Relaxed surfaces of TiLaNb3Sr3O12 (R-3m)

Miller indices refer to the conventional cell with roughly a = 11.3 Å, c = 6.9 Å. A slab's termination, or an adsorbate's site, needn't be the most stable one. Unless it was free, the lattice is the bulk crystal's, which may come from another functional.

A (32-51) slab (5 La, 15 Nb, 60 O, 15 Sr and 5 Ti atoms), relaxed in r2SCAN with the first 36 atoms held:
100
Lattice="6.9538 0 0 2.3015 17.3269 0 0 0 26.3587" pbc="T T F"
O 3.459 1.863 11.568
Ti 2.311 6.186 11.575
Sr 5.788 6.186 11.575
O 8.118 10.51 11.582
Sr 3.462 14.85 11.575
Nb 6.939 14.85 11.575
O 5.807 3.399 12.101
O 1.187 7.734 12.112
O 3.476 12.037 12.133
O 5.778 16.39 12.13
Nb 2.316 0.616 12.648
Sr 5.793 0.616 12.648
O 1.165 4.94 12.614
La 3.467 9.279 12.648
Nb 6.944 9.279 12.648
O 5.769 13.619 12.682
O 1.156 2.169 13.166
O 3.458 6.521 13.163
O 5.747 10.825 13.184
O 8.081 15.16 13.196
Sr 3.472 3.709 13.721
Nb 6.949 3.709 13.721
O 5.77 8.049 13.714
Ti 4.623 12.373 13.721
Sr 8.1 12.373 13.721
O 3.475 16.696 13.728
O 8.118 9.585 14.247
O 3.486 0.897 14.279
O 5.788 5.249 14.276
O 3.499 13.921 14.258
O 5.779 2.478 14.828
Sr 1.151 6.802 14.794
Nb 4.628 6.802 14.794
O 3.476 11.126 14.76
Nb 2.301 15.466 14.794
La 5.778 15.466 14.794
O 5.822 15.115 7.311
Sr 3.235 0.425 7.744
O 7.745 16.959 8.034
O 1.181 4.173 8.078
O 2.984 15.554 8.206
La 7.859 14.467 8.3
O 1.053 1.004 8.494
Sr 3.222 5.469 8.527
Nb 4.525 14.531 8.51
O 5.224 4.093 8.611
Nb 6.765 5.211 8.683
O 5.96 9.74 8.693
O 5.489 6.867 8.934
O 8.022 11.94 9.037
O 3.352 2.467 9.052
Ti 9.021 17.299 9.211
Nb 4.725 8.603 9.395
Sr 1.233 8.739 9.507
O 3.552 13.142 9.613
O 6.016 14.133 9.846
O 1.04 6.149 9.921
O 3.392 10.189 10.028
O 5.908 1.535 10.106
La 1.319 2.576 10.186
Nb 4.666 3.032 10.31
Sr 5.787 11.685 10.407
Nb 2.31 11.826 10.429
O 8.243 15.846 10.442
O 3.351 7.453 10.554
O 3.515 4.662 10.892
O 1.069 0.261 11.157
O 5.562 8.853 11.214
O 8.189 13.277 11.32
O 3.359 8.338 15.173
O 5.835 12.817 15.267
O 8.078 17.007 15.297
O 1.117 4.025 15.36
O 3.28 5.621 15.74
Ti 4.662 1.172 15.856
Sr 1.315 1.323 15.943
Nb 2.297 9.963 15.947
Sr 5.789 10.138 16.05
O 8.059 14.346 15.991
O 3.558 2.806 16.302
O 8.125 11.521 16.331
O 3.534 15.73 16.444
O 5.545 7.15 16.611
Sr 3.413 12.814 16.81
O 7.984 8.676 16.931
O 5.814 17.22 16.874
Nb 2.522 4.266 17.102
Nb 6.669 13.219 17.105
La 5.972 3.72 17.172
O 5.928 1.462 17.323
O 3.564 9.921 17.303
Ti 7.057 7.274 17.63
O 1.283 5.882 17.699
O 1.221 3.124 17.836
O 5.64 11.9 17.811
Nb 5.048 15.631 17.754
Sr 8.342 16.352 17.838
Sr 3.466 7.396 17.951
O 3.959 4.755 18.204
O 6.581 14.702 18.47
